Relaxed crystal structures

HgPO3Br (P21), relaxed in r2SCAN+rVV10:
{"group": "P2_1", "cell": {"a": 5.93, "b": 4.42, "c": 8.29, "beta": 99.66}, "sites": [["Hg", "2a", 0.5144, 0.98, 0.2987], ["Br", "2a", 0.2225, -0.0105, 0.4758], ["P", "2a", 0.8387, 0.0282, 0.0065], ["O", "2a", 0.9223, 0.3727, 0.0117], ["O", "2a", 0.7923, 0.9456, 0.1736], ["O", "2a", 0.656, 0.9816, 0.863]]}

ZnPO3I (P21), relaxed in r2SCAN+rVV10:
{"group": "P2_1", "cell": {"a": 5.114, "b": 4.367, "c": 10.659, "beta": 101.9}, "sites": [["Zn", "2a", 0.5474, 0.91, 0.2536], ["I", "2a", 0.7099, 0.4126, 0.3818], ["P", "2a", 0.9559, -0.0166, 0.0829], ["O", "2a", 0.9897, 0.3316, 0.0456], ["O", "2a", 0.6737, 0.9266, 0.0934], ["O", "2a", 0.1647, 0.9032, 0.1974]]}

RbPS2Cl2 (C2/c), relaxed in r2SCAN+rVV10:
{"group": "I2/a", "cell": {"a": 5.996, "b": 16.92, "c": 6.836, "beta": 77.93}, "sites": [["Rb", "4e", 0.25, 0.6051, 0], ["P", "4e", 0.25, 0.1283, 0], ["S", "8f", 0.3211, 0.0742, 0.2301], ["Cl", "8f", 0.508, 0.2111, 0.8941]]}

RbPS2F2 (C2/c), relaxed in r2SCAN+rVV10:
{"group": "I2/a", "cell": {"a": 5.529, "b": 15.282, "c": 6.81, "beta": 75.38}, "sites": [["Rb", "4e", 0.25, 0.6353, 0], ["P", "4e", 0.25, 0.14, 0], ["S", "8f", 0.3334, 0.0816, 0.2258], ["F", "8f", 0.4637, 0.2112, 0.9126]]}

RbPSe2F2 (C2/c), relaxed in r2SCAN+rVV10:
{"group": "I2/a", "cell": {"a": 5.527, "b": 16.133, "c": 7.178, "beta": 72.73}, "sites": [["Rb", "4e", 0.25, 0.65, 0], ["P", "4e", 0.25, 0.1421, 0], ["Se", "8f", 0.353, 0.0822, 0.2223], ["F", "8f", 0.4642, 0.2105, 0.9051]]}

HgPO3Cl (P21), relaxed in r2SCAN+rVV10:
{"group": "P2_1", "cell": {"a": 5.71, "b": 4.407, "c": 8.214, "beta": 99.99}, "sites": [["Hg", "2a", 0.5119, 0.98, 0.3063], ["Cl", "2a", 0.2313, 0.9871, 0.4802], ["P", "2a", 0.8347, 0.0315, 0.0085], ["O", "2a", 0.9164, 0.3786, 0.0105], ["O", "2a", 0.7947, 0.9503, 0.1791], ["O", "2a", 0.6433, 0.9783, 0.8646]]}
